Relaxed structures from a DFT study of these cases:
- MoOF4 adsorbed on hydroxylated monoclinic ZrO2(-111), with 4.5 bridging OH per nm²
- the reaction O-H* + MoOF4 → O-MoOF3* + HF on hydroxylated monoclinic ZrO2(-111), with 4.5 bridging OH per nm²
- the reaction MoOF4 → MoOF3* + F* on hydroxylated monoclinic ZrO2(-111), with 4.5 bridging OH per nm²
- the reaction O-H* + MoOF4 → O-MoF4(OH)* on hydroxylated monoclinic ZrO2(-111), with 4.5 bridging OH per nm²

They can include metastable forms and reference structures, such as a clean host or a free molecule. Learned potentials proposed many of the starting structures, and made any amorphous part.

A slab (F4H12MoO79Zr36), relaxed in r2SCAN+rVV10 with the first 45 atoms held:
132
Lattice="11.9703 0 0 -4.9808 11.1149 0 0 0 27.5" pbc="T T F"
H 0.136 2.003 6.001
H 6.455 5.707 6.001
H 0.808 9.414 6
H 7.439 2.71 6.131
H 1.79 6.416 6.131
H -3.862 10.115 6.135
O -0.314 2.757 6.399
O 6.005 6.461 6.4
O 0.357 10.167 6.4
O 7.946 3.331 6.665
O 2.297 7.037 6.664
O -3.355 10.739 6.665
O 10.665 0.424 7.316
O 5.014 4.129 7.315
O -0.636 7.834 7.316
O 4.15 0.677 7.63
O 8.146 0.699 7.563
Zr 9.684 2.355 7.648
O -1.501 4.382 7.631
O 2.496 4.404 7.561
Zr 4.033 6.059 7.648
O -3.154 8.109 7.562
O 4.819 8.087 7.63
Zr -1.617 9.764 7.648
Zr 3.741 2.632 8.046
Zr -1.91 6.337 8.046
Zr 4.411 10.042 8.046
Zr 6.226 0.108 8.101
Zr 0.575 3.813 8.1
Zr 6.894 7.518 8.101
O 1.75 2.014 8.175
O 8.07 5.719 8.178
O 2.42 9.424 8.178
Zr 0.501 0.4 8.405
Zr 6.821 4.106 8.405
Zr 1.17 7.811 8.405
O 5.89 2.14 8.743
O 0.24 5.845 8.743
O 6.559 9.55 8.743
O -0.659 2.231 9.026
O 5.661 5.936 9.027
O 0.01 9.641 9.027
O 8.57 3.07 9.241
O 2.919 6.775 9.241
O -2.731 10.48 9.24
O 3.799 3.02 9.976
O -1.855 6.708 9.987
O 4.47 10.432 9.99
O 6.692 0.191 10.317
O 1.02 3.902 10.311
O 7.353 7.591 10.325
O 0.236 0.317 10.544
O 6.57 4.019 10.547
O 0.915 7.733 10.545
Zr 5.559 2.026 10.831
Zr -0.09 5.743 10.842
Zr 6.22 9.446 10.868
O 4.247 0.464 11.002
O 4.915 7.87 11.006
O -1.404 4.168 11.055
Zr -0.275 2.335 11.177
Zr 6.04 6.038 11.175
Zr 0.391 9.757 11.169
Zr 8.627 3.549 11.277
Zr 2.972 7.268 11.257
Zr -2.683 10.969 11.25
O 9.746 1.731 11.449
O 4.09 5.435 11.413
O -1.557 9.136 11.412
Zr 8.454 0.14 11.598
Zr 2.769 3.87 11.561
Zr -2.878 7.572 11.576
O 1.78 1.88 11.858
O 8.112 5.553 11.912
O 2.451 9.297 11.901
O 7.295 1.989 12.096
O 1.648 5.705 12.096
O -3.99 9.407 12.092
O 4.519 2.885 12.408
O -1.107 6.609 12.432
O 5.207 10.277 12.463
O -0.228 2.797 13.221
O 6.094 6.537 13.193
O 0.449 10.25 13.195
O 3.335 7.353 13.382
O -2.302 11.073 13.38
O 8.99 3.614 13.533
O 8.172 0.099 13.727
O 2.441 3.759 13.659
O -3.212 7.472 13.672
Zr 1.54 1.756 14.013
Zr 7.836 5.487 14.046
Zr 2.178 9.199 14.034
O 0.237 0.165 14.162
O 6.536 3.894 14.2
Zr 7.627 2.079 14.27
Zr 4.539 3.271 14.343
Zr 2.144 5.809 14.305
O 0.94 7.606 14.264
Zr -3.559 9.502 14.3
Zr -1.072 7.021 14.363
Zr 5.286 10.627 14.493
O 5.747 1.487 14.722
Zr -1.188 3.717 14.81
O 0.182 5.249 14.778
O 4.173 5.23 14.77
Zr 4.966 7.243 14.782
O 6.486 8.884 14.788
O -1.475 8.955 14.781
Zr -0.698 10.964 14.786
O 3.309 1.763 15.12
O -2.336 5.521 15.107
O 3.98 9.132 15.087
O 9.658 1.597 15.222
O 0.505 2.586 15.655
O 1.068 10.019 15.743
O 6.688 6.26 15.752
O 3.004 6.836 16.021
O -2.72 10.551 15.998
O 7.901 2.681 16.317
H 7.186 6.732 16.427
H 1.607 10.499 16.387
H 1.768 0.12 16.465
H 2.563 7.578 16.451
H 0.623 2.568 16.608
F 5.687 11.024 16.574
F 10.367 3.454 16.82
H 7.346 3.089 16.989
Mo 9.398 1.5 17.166
O 8.296 0.25 17.359
F 10.812 1.429 18.366
F 8.665 2.502 18.58

A slab (F4H12MoO79Zr36), relaxed in r2SCAN+rVV10 with the first 45 atoms held:
132
Lattice="11.9703 0 0 -4.9808 11.1149 0 0 0 27.5" pbc="T T F"
H 0.136 2.003 6.001
H 6.455 5.707 6.001
H 0.808 9.414 6
H 7.439 2.71 6.131
H 1.79 6.416 6.131
H -3.862 10.115 6.135
O -0.314 2.757 6.399
O 6.005 6.461 6.4
O 0.357 10.167 6.4
O 7.946 3.331 6.665
O 2.297 7.037 6.664
O -3.355 10.739 6.665
O 10.665 0.424 7.316
O 5.014 4.129 7.315
O -0.636 7.834 7.316
O 4.15 0.677 7.63
O 8.146 0.699 7.563
Zr 9.684 2.355 7.648
O -1.501 4.382 7.631
O 2.496 4.404 7.561
Zr 4.033 6.059 7.648
O -3.154 8.109 7.562
O 4.819 8.087 7.63
Zr -1.617 9.764 7.648
Zr 3.741 2.632 8.046
Zr -1.91 6.337 8.046
Zr 4.411 10.042 8.046
Zr 6.226 0.108 8.101
Zr 0.575 3.813 8.1
Zr 6.894 7.518 8.101
O 1.75 2.014 8.175
O 8.07 5.719 8.178
O 2.42 9.424 8.178
Zr 0.501 0.4 8.405
Zr 6.821 4.106 8.405
Zr 1.17 7.811 8.405
O 5.89 2.14 8.743
O 0.24 5.845 8.743
O 6.559 9.55 8.743
O -0.659 2.231 9.026
O 5.661 5.936 9.027
O 0.01 9.641 9.027
O 8.57 3.07 9.241
O 2.919 6.775 9.241
O -2.731 10.48 9.24
O 3.803 3.02 9.993
O -1.848 6.723 9.978
O 4.462 10.42 9.987
O 6.682 0.188 10.327
O 1.043 3.904 10.319
O 7.342 7.605 10.304
O 0.242 0.321 10.545
O 6.558 4.02 10.542
O 0.919 7.722 10.55
Zr -0.085 5.734 10.842
Zr 6.225 9.444 10.84
Zr 5.549 2.036 10.867
O 4.244 0.464 11.013
O -1.405 4.171 11.001
O 4.911 7.875 11.042
Zr -0.28 2.348 11.165
Zr 6.049 6.038 11.151
Zr 0.387 9.744 11.173
Zr 8.62 3.557 11.252
Zr 2.969 7.253 11.291
Zr -2.684 10.972 11.256
O 9.741 1.725 11.418
O 4.101 5.44 11.447
O -1.561 9.139 11.409
Zr 8.416 0.162 11.583
Zr 2.797 3.861 11.597
Zr -2.878 7.573 11.563
O 1.781 1.888 11.892
O 8.107 5.58 11.854
O 2.453 9.266 11.911
O 7.301 2 12.107
O 1.647 5.694 12.128
O -4.007 9.404 12.09
O -1.123 6.594 12.418
O 5.197 10.298 12.436
O 4.554 2.883 12.478
O -0.228 2.851 13.18
O 6.134 6.543 13.174
O 0.44 10.238 13.195
O 8.975 3.663 13.388
O -2.324 11.046 13.373
O 3.331 7.344 13.51
O 8.081 0.059 13.686
O 2.524 3.8 13.699
O -3.199 7.467 13.66
Zr 1.497 1.788 14.022
Zr 7.869 5.472 14.013
Zr 2.175 9.184 14.05
O 0.259 0.202 14.242
O 0.904 7.578 14.233
Zr 7.737 2.098 14.316
O 6.551 3.892 14.261
Zr -3.507 9.513 14.299
Zr 2.003 5.748 14.355
Zr -1.094 6.976 14.356
Zr 5.242 10.726 14.362
Zr 4.591 3.237 14.479
O 0.106 5.184 14.736
Zr 5.144 7.418 14.719
O 5.809 1.501 14.83
O 9.821 1.544 14.774
Zr -1.365 3.548 14.784
O -1.472 8.937 14.777
O 6.5 8.973 14.759
Zr -0.691 10.949 14.779
O 3.303 1.713 15.049
O 4.169 5.391 15.064
O -2.338 5.465 15.116
O 3.978 9.215 15.142
O 6.836 6.364 15.637
O 0.367 2.586 15.734
O 1.037 9.99 15.752
O 8.611 3.132 16.019
O -2.66 10.551 16.014
H 0.931 3.194 16.237
F 2.3 4.384 16.298
F 2.408 6.72 16.279
H 1.875 0.182 16.431
H 1.532 10.517 16.387
H 8.145 3.84 16.477
H 6.871 6.204 16.584
F 4.518 3.545 16.763
O 4.647 7.25 16.933
H 3.942 7.914 16.997
Mo 3.894 5.399 17.083
F 5.577 5.282 17.911
O 2.968 5.445 18.469

A slab (F4H12MoO79Zr36), relaxed in r2SCAN+rVV10 with the first 45 atoms held:
132
Lattice="11.9703 0 0 -4.9808 11.1149 0 0 0 27.5" pbc="T T F"
H 0.136 2.003 6.001
H 6.455 5.707 6.001
H 0.808 9.414 6
H 7.439 2.71 6.131
H 1.79 6.416 6.131
H -3.862 10.115 6.135
O -0.314 2.757 6.399
O 6.005 6.461 6.4
O 0.357 10.167 6.4
O 7.946 3.331 6.665
O 2.297 7.037 6.664
O -3.355 10.739 6.665
O 10.665 0.424 7.316
O 5.014 4.129 7.315
O -0.636 7.834 7.316
O 4.15 0.677 7.63
O 8.146 0.699 7.563
Zr 9.684 2.355 7.648
O -1.501 4.382 7.631
O 2.496 4.404 7.561
Zr 4.033 6.059 7.648
O -3.154 8.109 7.562
O 4.819 8.087 7.63
Zr -1.617 9.764 7.648
Zr 3.741 2.632 8.046
Zr -1.91 6.337 8.046
Zr 4.411 10.042 8.046
Zr 6.226 0.108 8.101
Zr 0.575 3.813 8.1
Zr 6.894 7.518 8.101
O 1.75 2.014 8.175
O 8.07 5.719 8.178
O 2.42 9.424 8.178
Zr 0.501 0.4 8.405
Zr 6.821 4.106 8.405
Zr 1.17 7.811 8.405
O 5.89 2.14 8.743
O 0.24 5.845 8.743
O 6.559 9.55 8.743
O -0.659 2.231 9.026
O 5.661 5.936 9.027
O 0.01 9.641 9.027
O 8.57 3.07 9.241
O 2.919 6.775 9.241
O -2.731 10.48 9.24
O 3.801 3.018 9.977
O -1.859 6.717 9.986
O 4.472 10.428 9.995
O 6.693 0.195 10.318
O 1.022 3.9 10.303
O 7.351 7.598 10.327
O 0.237 0.316 10.542
O 0.912 7.733 10.545
O 6.569 4.017 10.55
Zr 5.567 2.027 10.84
Zr -0.095 5.74 10.838
Zr 6.219 9.446 10.867
O 4.245 0.466 10.999
O -1.41 4.17 11.039
O 4.915 7.873 11.016
Zr -0.275 2.337 11.154
Zr 6.039 6.038 11.175
Zr 0.389 9.757 11.165
Zr 8.619 3.546 11.291
Zr 2.968 7.266 11.257
Zr -2.681 10.968 11.251
O 9.751 1.732 11.445
O 4.091 5.432 11.41
O -1.561 9.137 11.418
Zr 8.447 0.155 11.599
Zr 2.771 3.869 11.559
Zr -2.884 7.573 11.583
O 1.78 1.878 11.856
O 8.105 5.56 11.912
O 2.452 9.297 11.896
O 7.295 1.985 12.124
O 1.644 5.699 12.088
O -4 9.412 12.108
O 4.526 2.884 12.413
O -1.118 6.601 12.429
O 5.226 10.293 12.482
O -0.199 2.849 13.183
O 6.093 6.528 13.198
O 0.446 10.268 13.18
O 3.332 7.335 13.374
O -2.328 11.075 13.386
O 8.983 3.626 13.502
O 8.182 0.096 13.705
O 2.454 3.762 13.656
O -3.223 7.472 13.683
Zr 1.546 1.77 14.012
Zr 2.169 9.197 14.024
Zr 7.837 5.471 14.051
O 6.551 3.872 14.239
O 0.936 7.61 14.239
O 0.231 0.187 14.272
Zr 4.554 3.268 14.347
Zr 2.145 5.804 14.302
Zr -3.56 9.507 14.314
Zr 7.658 2.042 14.36
Zr -1.071 7.021 14.355
Zr 5.263 10.639 14.482
Zr -1.186 3.718 14.737
O 5.759 1.486 14.762
O 4.18 5.225 14.787
O 0.187 5.264 14.765
Zr 4.963 7.236 14.779
O 6.482 8.907 14.835
O -1.479 8.956 14.767
Zr -0.696 10.957 14.785
O 3.976 9.117 15.048
O 9.822 1.685 15.09
O 3.312 1.76 15.112
O -2.322 5.512 15.098
O 0.536 2.664 15.637
O 1.033 9.99 15.733
O 6.694 6.267 15.762
O 2.992 6.842 16.017
O -2.677 10.541 16.019
H 1.602 10.597 16.235
F 7.939 0.646 16.325
O 8.163 3.047 16.274
H 7.199 6.806 16.378
H 2.545 7.589 16.431
H 1.842 0.14 16.473
H 0.557 2.487 16.582
F 5.161 10.948 16.782
H 7.491 3.325 16.907
F 10.409 3.479 16.912
Mo 9.537 1.683 17.098
F 11.193 1.563 17.977
O 8.597 1.771 18.478

A slab (F4H12MoO79Zr36), relaxed in r2SCAN+rVV10 with the first 45 atoms held:
132
Lattice="11.9703 0 0 -4.9808 11.1149 0 0 0 27.5" pbc="T T F"
H 0.136 2.003 6.001
H 6.455 5.707 6.001
H 0.808 9.414 6
H 7.439 2.71 6.131
H 1.79 6.416 6.131
H -3.862 10.115 6.135
O -0.314 2.757 6.399
O 6.005 6.461 6.4
O 0.357 10.167 6.4
O 7.946 3.331 6.665
O 2.297 7.037 6.664
O -3.355 10.739 6.665
O 10.665 0.424 7.316
O 5.014 4.129 7.315
O -0.636 7.834 7.316
O 4.15 0.677 7.63
O 8.146 0.699 7.563
Zr 9.684 2.355 7.648
O -1.501 4.382 7.631
O 2.496 4.404 7.561
Zr 4.033 6.059 7.648
O -3.154 8.109 7.562
O 4.819 8.087 7.63
Zr -1.617 9.764 7.648
Zr 3.741 2.632 8.046
Zr -1.91 6.337 8.046
Zr 4.411 10.042 8.046
Zr 6.226 0.108 8.101
Zr 0.575 3.813 8.1
Zr 6.894 7.518 8.101
O 1.75 2.014 8.175
O 8.07 5.719 8.178
O 2.42 9.424 8.178
Zr 0.501 0.4 8.405
Zr 6.821 4.106 8.405
Zr 1.17 7.811 8.405
O 5.89 2.14 8.743
O 0.24 5.845 8.743
O 6.559 9.55 8.743
O -0.659 2.231 9.026
O 5.661 5.936 9.027
O 0.01 9.641 9.027
O 8.57 3.07 9.241
O 2.919 6.775 9.241
O -2.731 10.48 9.24
O 3.799 3.02 9.975
O -1.855 6.709 9.987
O 4.47 10.433 9.99
O 6.692 0.191 10.318
O 1.02 3.902 10.312
O 7.353 7.592 10.325
O 0.236 0.317 10.544
O 6.57 4.019 10.547
O 0.915 7.734 10.545
Zr 5.559 2.026 10.832
Zr -0.09 5.743 10.842
Zr 6.22 9.446 10.868
O 4.247 0.464 11.001
O 4.914 7.87 11.005
O -1.404 4.169 11.054
Zr -0.275 2.335 11.177
Zr 6.04 6.038 11.175
Zr 0.391 9.757 11.169
Zr 8.627 3.55 11.278
Zr 2.971 7.268 11.257
Zr -2.683 10.969 11.251
O 9.746 1.732 11.45
O 4.091 5.435 11.413
O -1.556 9.137 11.412
Zr 8.455 0.14 11.598
Zr 2.769 3.87 11.562
Zr -2.878 7.572 11.576
O 1.781 1.881 11.858
O 8.113 5.555 11.911
O 2.451 9.297 11.901
O 7.296 1.989 12.096
O 1.648 5.705 12.096
O -3.99 9.407 12.091
O 4.519 2.884 12.409
O -1.107 6.608 12.433
O 5.206 10.277 12.463
O -0.227 2.799 13.221
O 6.095 6.539 13.193
O 0.449 10.253 13.195
O 3.335 7.352 13.382
O -2.303 11.073 13.38
O 8.99 3.616 13.531
O 8.173 0.1 13.728
O 2.442 3.76 13.66
O -3.211 7.473 13.673
Zr 1.54 1.755 14.013
Zr 7.837 5.488 14.045
Zr 2.179 9.199 14.035
O 0.235 0.167 14.158
O 6.536 3.896 14.196
Zr 7.628 2.081 14.269
Zr 4.54 3.272 14.343
Zr 2.144 5.809 14.305
O 0.939 7.607 14.261
Zr -3.56 9.502 14.301
Zr -1.071 7.021 14.364
Zr 5.286 10.629 14.493
O 5.75 1.489 14.726
Zr -1.188 3.717 14.81
O 4.175 5.23 14.772
O 0.183 5.25 14.779
Zr 4.967 7.244 14.782
O 6.486 8.885 14.789
O -1.474 8.956 14.784
Zr -0.696 10.963 14.785
O 3.311 1.762 15.119
O -2.336 5.521 15.108
O 3.98 9.132 15.086
O 9.659 1.602 15.219
O 0.507 2.585 15.655
O 1.069 10.019 15.743
O 6.69 6.26 15.752
O 3.001 6.837 16.021
O -2.728 10.551 15.998
O 7.906 2.693 16.313
H 7.189 6.732 16.426
H 2.558 7.578 16.449
H 1.609 10.501 16.385
H 1.756 0.117 16.465
H 0.624 2.569 16.608
F 5.685 11.029 16.573
F 10.373 3.454 16.823
H 7.351 3.102 16.985
Mo 9.394 1.505 17.164
O 8.288 0.256 17.348
F 10.8 1.426 18.374
F 8.657 2.507 18.577

A slab (F4H12MoO79Zr36), relaxed in r2SCAN+rVV10 with the first 45 atoms held:
132
Lattice="11.9703 0 0 -4.9808 11.1149 0 0 0 27.5" pbc="T T F"
H 0.136 2.003 6.001
H 6.455 5.707 6.001
H 0.808 9.414 6
H 7.439 2.71 6.131
H 1.79 6.416 6.131
H -3.862 10.115 6.135
O -0.314 2.757 6.399
O 6.005 6.461 6.4
O 0.357 10.167 6.4
O 7.946 3.331 6.665
O 2.297 7.037 6.664
O -3.355 10.739 6.665
O 10.665 0.424 7.316
O 5.014 4.129 7.315
O -0.636 7.834 7.316
O 4.15 0.677 7.63
O 8.146 0.699 7.563
Zr 9.684 2.355 7.648
O -1.501 4.382 7.631
O 2.496 4.404 7.561
Zr 4.033 6.059 7.648
O -3.154 8.109 7.562
O 4.819 8.087 7.63
Zr -1.617 9.764 7.648
Zr 3.741 2.632 8.046
Zr -1.91 6.337 8.046
Zr 4.411 10.042 8.046
Zr 6.226 0.108 8.101
Zr 0.575 3.813 8.1
Zr 6.894 7.518 8.101
O 1.75 2.014 8.175
O 8.07 5.719 8.178
O 2.42 9.424 8.178
Zr 0.501 0.4 8.405
Zr 6.821 4.106 8.405
Zr 1.17 7.811 8.405
O 5.89 2.14 8.743
O 0.24 5.845 8.743
O 6.559 9.55 8.743
O -0.659 2.231 9.026
O 5.661 5.936 9.027
O 0.01 9.641 9.027
O 8.57 3.07 9.241
O 2.919 6.775 9.241
O -2.731 10.48 9.24
O 3.803 3.027 9.973
O -1.856 6.718 9.988
O 4.472 10.43 9.994
O 6.693 0.193 10.316
O 1.022 3.904 10.305
O 7.353 7.599 10.328
O 0.236 0.314 10.543
O 0.914 7.735 10.545
O 6.568 4.019 10.551
Zr 5.565 2.026 10.835
Zr -0.094 5.743 10.84
Zr 6.219 9.448 10.871
O 4.244 0.464 10.99
O -1.408 4.171 11.033
O 4.914 7.873 11.009
Zr -0.28 2.337 11.156
Zr 6.041 6.041 11.178
Zr 0.39 9.758 11.166
Zr -2.68 10.964 11.248
Zr 8.62 3.553 11.289
Zr 2.97 7.271 11.258
O 9.75 1.733 11.446
O 4.093 5.436 11.421
O -1.557 9.134 11.419
Zr 8.452 0.15 11.598
Zr 2.77 3.873 11.553
Zr -2.882 7.569 11.587
O 1.777 1.881 11.847
O 8.107 5.567 11.908
O 2.451 9.3 11.899
O 7.295 1.983 12.11
O 1.646 5.708 12.092
O -3.995 9.406 12.107
O 4.503 2.864 12.404
O -1.114 6.595 12.44
O 5.219 10.289 12.481
O -0.216 2.84 13.196
O 6.102 6.555 13.198
O 0.452 10.276 13.185
O 3.34 7.356 13.38
O -2.313 11.072 13.378
O 8.996 3.638 13.482
O 8.183 0.103 13.712
O 2.449 3.768 13.652
O -3.214 7.464 13.693
Zr 1.555 1.765 13.99
Zr 2.176 9.206 14.032
O 6.527 3.89 14.125
Zr 7.843 5.467 14.051
O 0.232 0.191 14.214
O 0.938 7.613 14.239
Zr 7.639 2.063 14.317
Zr 4.547 3.279 14.332
Zr 2.147 5.813 14.3
Zr -3.562 9.507 14.31
Zr -1.064 7.016 14.368
Zr 5.267 10.662 14.495
O 5.753 1.508 14.767
Zr -1.192 3.696 14.763
O 4.178 5.234 14.782
O 0.202 5.252 14.812
Zr 4.971 7.253 14.778
O 6.484 8.918 14.839
O -1.475 8.954 14.777
Zr -0.697 10.961 14.785
O 9.759 1.714 15.104
O 3.305 1.768 15.11
O -2.309 5.494 15.117
O 3.983 9.142 15.076
O 0.54 2.604 15.643
O 1.039 10.005 15.734
O 6.691 6.25 15.755
O 2.994 6.85 16.017
O -2.699 10.555 16.003
O 8.101 3.142 16.149
H 1.601 10.614 16.24
H 1.804 0.154 16.439
F 7.948 0.657 16.419
H 7.193 6.743 16.412
H 2.549 7.595 16.439
H 0.902 2.867 16.491
F 10.419 0.066 16.675
H 7.433 3.423 16.783
O 10.456 3.195 17.014
Mo 9.459 1.799 17.112
F 8.151 2.234 18.383
F 10.276 1.228 18.677

A slab (F4H12MoO79Zr36), relaxed in r2SCAN+rVV10 with the first 45 atoms held:
132
Lattice="11.9703 0 0 -4.9808 11.1149 0 0 0 27.5" pbc="T T F"
H 0.136 2.003 6.001
H 6.455 5.707 6.001
H 0.808 9.414 6
H 7.439 2.71 6.131
H 1.79 6.416 6.131
H -3.862 10.115 6.135
O -0.314 2.757 6.399
O 6.005 6.461 6.4
O 0.357 10.167 6.4
O 7.946 3.331 6.665
O 2.297 7.037 6.664
O -3.355 10.739 6.665
O 10.665 0.424 7.316
O 5.014 4.129 7.315
O -0.636 7.834 7.316
O 4.15 0.677 7.63
O 8.146 0.699 7.563
Zr 9.684 2.355 7.648
O -1.501 4.382 7.631
O 2.496 4.404 7.561
Zr 4.033 6.059 7.648
O -3.154 8.109 7.562
O 4.819 8.087 7.63
Zr -1.617 9.764 7.648
Zr 3.741 2.632 8.046
Zr -1.91 6.337 8.046
Zr 4.411 10.042 8.046
Zr 6.226 0.108 8.101
Zr 0.575 3.813 8.1
Zr 6.894 7.518 8.101
O 1.75 2.014 8.175
O 8.07 5.719 8.178
O 2.42 9.424 8.178
Zr 0.501 0.4 8.405
Zr 6.821 4.106 8.405
Zr 1.17 7.811 8.405
O 5.89 2.14 8.743
O 0.24 5.845 8.743
O 6.559 9.55 8.743
O -0.659 2.231 9.026
O 5.661 5.936 9.027
O 0.01 9.641 9.027
O 8.57 3.07 9.241
O 2.919 6.775 9.241
O -2.731 10.48 9.24
O 3.796 3.019 9.989
O -1.86 6.71 9.98
O 4.458 10.4 9.989
O 6.685 0.174 10.331
O 1.039 3.894 10.319
O 7.339 7.603 10.309
O 0.247 0.321 10.545
O 6.56 4.023 10.542
O 0.921 7.723 10.542
Zr -0.089 5.731 10.839
Zr 6.228 9.442 10.841
Zr 5.55 2.035 10.867
O 4.249 0.461 11.024
O -1.4 4.174 11.036
O 4.916 7.871 11.081
Zr -0.277 2.342 11.169
Zr 6.05 6.036 11.167
Zr 0.39 9.736 11.171
Zr 8.616 3.556 11.254
Zr 2.971 7.237 11.281
Zr -2.679 10.969 11.256
O 9.735 1.725 11.396
O 4.097 5.434 11.435
O -1.568 9.145 11.388
Zr 8.422 0.161 11.582
Zr 2.802 3.851 11.601
Zr -2.879 7.578 11.567
O 1.79 1.886 11.905
O 8.099 5.583 11.874
O 2.461 9.233 11.935
O 7.308 2.002 12.099
O 1.644 5.695 12.105
O -4.008 9.402 12.1
O -1.094 6.665 12.403
O 5.224 10.33 12.426
O 4.548 2.888 12.45
O -0.242 2.764 13.192
O 6.082 6.475 13.213
O 0.438 10.183 13.194
O 8.976 3.663 13.391
O -2.331 11.03 13.381
O 3.301 7.27 13.569
O 8.077 0.052 13.669
O 2.539 3.802 13.734
O -3.213 7.451 13.664
Zr 1.493 1.775 14.033
Zr 7.843 5.463 14.034
Zr 2.17 9.186 14.067
O 0.279 0.182 14.33
Zr 7.738 2.078 14.318
O 6.563 3.867 14.261
Zr -3.501 9.498 14.319
Zr 1.972 5.737 14.351
Zr -1.11 6.949 14.354
Zr 5.251 10.725 14.355
Zr 4.611 3.186 14.483
O 0.041 5.139 14.505
O 0.927 7.564 14.487
O 5.797 1.437 14.705
O 9.819 1.535 14.764
Zr -1.381 3.547 14.777
Zr 5.12 7.419 14.768
O -1.474 8.916 14.776
O 6.494 8.941 14.755
Zr -0.694 10.941 14.778
O 3.287 1.7 15.065
O -2.351 5.47 15.145
O 3.993 9.23 15.083
O 4.124 5.239 15.29
O 0.402 2.655 15.74
O 6.806 6.367 15.684
O 1.032 10.022 15.768
O 8.622 3.12 16.015
O -2.617 10.52 16.037
H 0.913 3.167 16.38
F 1.914 5.542 16.393
H 0.829 9.314 16.389
H 1.931 0.156 16.459
H 8.155 3.808 16.499
F 4.845 3.343 16.604
H 6.784 6.07 16.6
O 4.179 7.13 16.683
Mo 3.996 5.151 17.244
H 3.977 7.76 17.381
F 2.927 3.791 17.934
O 5.493 5.255 17.985
F 3.134 6.115 18.609

A slab (F3H11MoO79Zr36), relaxed in r2SCAN+rVV10 with the first 45 atoms held:
130
Lattice="11.9703 0 0 -4.9808 11.1149 0 0 0 27.5" pbc="T T F"
H 0.136 2.003 6.001
H 6.455 5.707 6.001
H 0.808 9.414 6
H 7.439 2.71 6.131
H 1.79 6.416 6.131
H -3.862 10.115 6.135
O -0.314 2.757 6.399
O 6.005 6.461 6.4
O 0.357 10.167 6.4
O 7.946 3.331 6.665
O 2.297 7.037 6.664
O -3.355 10.739 6.665
O 10.665 0.424 7.316
O 5.014 4.129 7.315
O -0.636 7.834 7.316
O 4.15 0.677 7.63
O 8.146 0.699 7.563
Zr 9.684 2.355 7.648
O -1.501 4.382 7.631
O 2.496 4.404 7.561
Zr 4.033 6.059 7.648
O -3.154 8.109 7.562
O 4.819 8.087 7.63
Zr -1.617 9.764 7.648
Zr 3.741 2.632 8.046
Zr -1.91 6.337 8.046
Zr 4.411 10.042 8.046
Zr 6.226 0.108 8.101
Zr 0.575 3.813 8.1
Zr 6.894 7.518 8.101
O 1.75 2.014 8.175
O 8.07 5.719 8.178
O 2.42 9.424 8.178
Zr 0.501 0.4 8.405
Zr 6.821 4.106 8.405
Zr 1.17 7.811 8.405
O 5.89 2.14 8.743
O 0.24 5.845 8.743
O 6.559 9.55 8.743
O -0.659 2.231 9.026
O 5.661 5.936 9.027
O 0.01 9.641 9.027
O 8.57 3.07 9.241
O 2.919 6.775 9.241
O -2.731 10.48 9.24
O 3.799 3.02 9.977
O -1.857 6.707 9.987
O 4.474 10.426 9.994
O 6.69 0.195 10.319
O 1.022 3.902 10.312
O 7.353 7.596 10.324
O 0.235 0.314 10.545
O 6.57 4.021 10.545
O 0.91 7.728 10.543
Zr 5.552 2.028 10.831
Zr -0.088 5.742 10.842
Zr 6.224 9.444 10.868
O 4.246 0.464 11.002
O -1.405 4.168 11.044
O 4.916 7.873 11.011
Zr -0.276 2.334 11.173
Zr 6.04 6.04 11.178
Zr 0.39 9.752 11.167
Zr 8.629 3.558 11.274
Zr 2.971 7.266 11.257
Zr -2.683 10.964 11.252
O 4.094 5.435 11.415
O -1.56 9.133 11.408
O 9.743 1.733 11.453
Zr 8.447 0.139 11.594
Zr 2.771 3.871 11.566
Zr -2.878 7.569 11.58
O 1.785 1.878 11.853
O 8.107 5.56 11.909
O 2.451 9.288 11.884
O 7.296 1.996 12.091
O 1.651 5.704 12.096
O -3.994 9.404 12.101
O 4.525 2.889 12.415
O -1.112 6.598 12.434
O 5.217 10.287 12.482
O -0.217 2.809 13.207
O 6.097 6.55 13.199
O 0.441 10.234 13.185
O 3.338 7.357 13.384
O -2.302 11.068 13.38
O 8.986 3.64 13.525
O 8.121 0.07 13.691
O 2.448 3.759 13.661
O -3.21 7.466 13.679
Zr 1.555 1.757 14.005
Zr 2.182 9.197 14.027
Zr 7.842 5.492 14.054
O 0.25 0.171 14.191
Zr 7.619 2.083 14.23
O 6.543 3.894 14.204
Zr 2.145 5.81 14.308
O 0.937 7.596 14.251
Zr -3.548 9.499 14.313
Zr 4.546 3.273 14.357
Zr -1.069 7.009 14.367
Zr 5.299 10.638 14.483
O 5.753 1.476 14.707
Zr -1.181 3.699 14.801
O 0.182 5.24 14.775
O 4.173 5.235 14.773
Zr 4.971 7.248 14.788
O -1.474 8.944 14.78
O 6.499 8.908 14.836
Zr -0.685 10.955 14.784
O 9.616 1.571 15.055
O 3.318 1.757 15.116
O -2.332 5.505 15.131
O 3.997 9.143 15.084
O 0.537 2.612 15.638
O 6.691 6.268 15.743
O 1.053 9.993 15.727
O 3.004 6.851 16.02
O -2.69 10.547 16.008
O 7.836 2.573 16.429
H 2.563 7.595 16.447
H 1.621 10.471 16.355
H 1.815 0.137 16.458
H 7.17 6.652 16.483
H 0.525 2.433 16.579
F 10.696 0.227 16.695
F 10.366 3.295 16.803
Mo 9.097 1.481 16.979
O 8.146 0.087 17.138
F 9.563 1.817 18.733
